Relaxed structures from a DFT study of a free-standing (010) film of 7 cation layers cut from polar orthorhombic (Pca21) HfO2; polar axis c, bare

They can include metastable forms, forms that only their symmetry keeps from distorting, and reference structures, such as a clean host or a free molecule. Many lattices were held, and may come from another functional. Learned potentials proposed many of the starting structures, and made any amorphous part.

A film (14 Hf and 28 O atoms), relaxed in r2SCAN+rVV10:
42
Lattice="5.0381 0 0 0 5.2247 0 0 0 31.5" pbc="T T F"
O 4.723 3.226 7
O 2.189 0.737 7.222
Hf 0.909 4.521 7.905
Hf 3.515 1.995 8.137
O 4.767 0.539 8.899
O 2.35 3.588 8.99
O 4.802 3.166 9.516
O 2.488 1.075 9.851
Hf 3.723 4.751 10.542
Hf 1.287 2.493 10.655
O 0.534 4.409 11.503
O 2.961 3.167 11.631
O 3.054 0.456 12.327
O 0.448 1.682 12.257
Hf 3.7 2.184 13.288
Hf 1.22 5.143 13.257
O 4.977 3.604 14.204
O 2.461 3.755 14.266
O 4.978 0.995 14.612
O 2.459 1.149 14.674
Hf 1.18 2.566 15.588
Hf 3.739 4.83 15.621
O 2.962 3.075 16.626
O 0.522 4.287 16.562
O 0.465 1.579 17.239
O 3.042 0.354 17.372
Hf 3.802 2.211 18.198
Hf 1.198 5.2 18.358
O 5.005 3.624 19.017
O 2.326 1.572 19.449
O 4.902 1.083 19.794
O 2.221 4.25 19.985
Hf 0.922 2.74 20.694
Hf 3.396 0.326 21.031
O 4.666 4.023 21.605
O 2.314 1.832 21.944
O 4.855 1.606 22.506
O 2.45 4.584 22.731
Hf 3.746 3.167 23.394
Hf 1.265 0.685 23.602
O 5.023 4.43 24.278
O 2.497 1.959 24.5

A film (14 Hf and 28 O atoms), relaxed in r2SCAN+rVV10:
42
Lattice="5.0381 0 0 0 5.2247 0 0 0 31.4" pbc="T T F"
O 4.906 3.464 6.979
O 2.373 0.975 7.201
Hf 1.093 4.759 7.884
Hf 3.699 2.233 8.116
O 4.951 0.776 8.878
O 2.533 3.825 8.968
O 4.984 3.403 9.494
O 2.672 1.311 9.83
Hf 3.907 4.989 10.521
Hf 1.471 2.731 10.632
O 0.719 4.645 11.481
O 3.144 3.405 11.61
O 0.632 1.916 12.232
O 3.242 0.692 12.306
Hf 1.406 0.156 13.234
Hf 3.889 2.425 13.265
O 0.131 3.838 14.182
O 2.648 3.996 14.248
O 0.129 1.235 14.593
O 2.644 1.395 14.644
Hf 1.371 2.8 15.574
Hf 3.919 5.075 15.593
O 0.706 4.537 16.53
O 3.149 3.329 16.622
O 0.644 1.841 17.239
O 3.23 0.637 17.314
Hf 3.985 2.492 18.224
Hf 1.39 0.202 18.292
O 0.224 3.852 19.025
O 2.554 1.686 19.437
O 2.595 4.265 19.706
O 0.053 1.305 19.795
Hf 1.289 2.946 20.656
Hf 3.621 0.347 20.902
O 4.961 4.172 21.565
O 2.132 1.415 21.859
O 2.303 3.939 22.436
O 4.561 1.269 22.63
Hf 0.833 5.107 23.337
Hf 3.23 2.45 23.508
O 4.656 3.787 24.215
O 2.03 1.162 24.421

A film (14 Hf and 28 O atoms), relaxed in r2SCAN+rVV10:
42
Lattice="5.0381 0 0 0 5.2247 0 0 0 31.1" pbc="T T F"
O 3.053 0.849 6.99
O 0.533 1.812 6.988
Hf 1.43 0.358 7.989
Hf 3.95 2.306 7.989
O 2.674 3.928 8.804
O 0.155 3.96 8.801
O 2.571 1.311 9.423
O 0.053 1.354 9.423
Hf 1.378 2.87 10.245
Hf 3.897 5.02 10.245
O 3.241 3.304 11.216
O 0.722 4.586 11.211
O 3.29 0.685 11.986
O 0.764 1.985 11.989
Hf 1.418 0.215 12.938
Hf 3.942 2.456 12.944
O 0.157 3.88 13.906
O 2.666 4.017 13.884
O 0.161 1.257 14.326
O 2.67 1.404 14.298
Hf 1.422 2.799 15.28
Hf 3.92 5.064 15.253
O 3.262 3.328 16.215
O 0.662 4.544 16.296
O 3.198 0.795 16.924
O 0.744 2.012 17.008
Hf 1.496 0.152 17.906
Hf 3.934 2.435 17.98
O 2.759 4.007 18.712
O 0.059 0.944 19.122
O 0.088 3.588 19.401
O 2.596 1.331 19.481
Hf 3.827 4.912 20.345
Hf 1.123 2.284 20.589
O 2.457 3.69 21.254
O 4.67 1.22 21.546
O 4.834 3.925 22.131
O 2.058 1.369 22.321
Hf 3.364 2.759 23.03
Hf 0.723 0.19 23.199
O 2.149 4.078 23.908
O 4.561 1.478 24.112

A film (14 Hf and 28 O atoms), relaxed in r2SCAN+rVV10:
42
Lattice="5.0381 0 0 0 5.2247 0 0 0 30.9" pbc="T T F"
O 4.496 0.8 6.993
O 1.976 1.84 6.995
Hf 1.12 0.353 7.974
Hf 3.64 2.285 7.975
O 4.947 3.822 8.791
O 2.428 4.042 8.792
O 2.493 1.307 9.398
O 5.012 1.331 9.397
Hf 1.209 2.854 10.224
Hf 3.728 5.01 10.224
O 3.082 3.291 11.179
O 0.562 4.571 11.179
O 3.111 0.666 11.97
O 0.593 1.972 11.969
Hf 1.237 0.2 12.916
Hf 3.756 2.437 12.916
O 5.006 3.872 13.852
O 2.488 3.99 13.855
O 5.008 1.26 14.292
O 2.489 1.378 14.294
Hf 1.233 2.808 15.231
Hf 3.752 5.054 15.231
O 3.102 3.288 16.187
O 0.583 4.58 16.173
O 3.095 0.681 16.972
O 0.565 1.97 16.967
Hf 1.214 0.211 17.906
Hf 3.727 2.438 17.932
O 2.442 3.896 18.8
O 4.978 3.981 18.808
O 4.978 1.228 19.312
O 2.437 1.396 19.321
Hf 1.126 2.859 20.23
Hf 3.666 5.025 20.162
O 4.245 3.163 21.044
O 1.896 4.519 21.173
O 1.747 2.132 22.123
O 4.19 0.132 22.183
Hf 3.085 3.615 22.832
Hf 0.578 0.979 23.206
O 4.359 2.433 23.848
O 1.836 4.818 23.907

A film (14 Hf and 28 O atoms), relaxed in r2SCAN+rVV10:
42
Lattice="5.0381 0 0 0 5.2247 0 0 0 31.3" pbc="T T F"
O 4.776 3.465 7.012
O 2.241 0.977 7.23
Hf 0.963 4.761 7.915
Hf 3.567 2.235 8.148
O 4.815 0.773 8.906
O 2.403 3.828 9.001
O 4.854 3.399 9.529
O 2.538 1.314 9.862
Hf 3.775 4.99 10.552
Hf 1.342 2.734 10.669
O 0.592 4.658 11.505
O 3.019 3.405 11.642
O 3.115 0.697 12.34
O 0.504 1.931 12.279
Hf 1.265 0.167 13.267
Hf 3.754 2.429 13.307
O 5.033 3.857 14.217
O 2.503 3.996 14.26
O 5.031 1.252 14.651
O 2.499 1.382 14.672
Hf 1.248 2.802 15.615
Hf 3.775 5.056 15.609
O 3.123 3.284 16.57
O 0.594 4.574 16.555
O 3.108 0.676 17.347
O 0.579 1.961 17.348
Hf 1.232 0.202 18.287
Hf 3.744 2.432 18.312
O 2.461 3.889 19.182
O 4.997 3.972 19.19
O 4.996 1.219 19.694
O 2.455 1.388 19.702
Hf 3.685 5.016 20.544
Hf 1.145 2.849 20.612
O 4.264 3.155 21.427
O 1.916 4.509 21.554
O 1.764 2.123 22.506
O 4.208 0.124 22.566
Hf 3.102 3.607 23.214
Hf 0.594 0.972 23.591
O 4.375 2.425 24.233
O 1.853 4.81 24.288
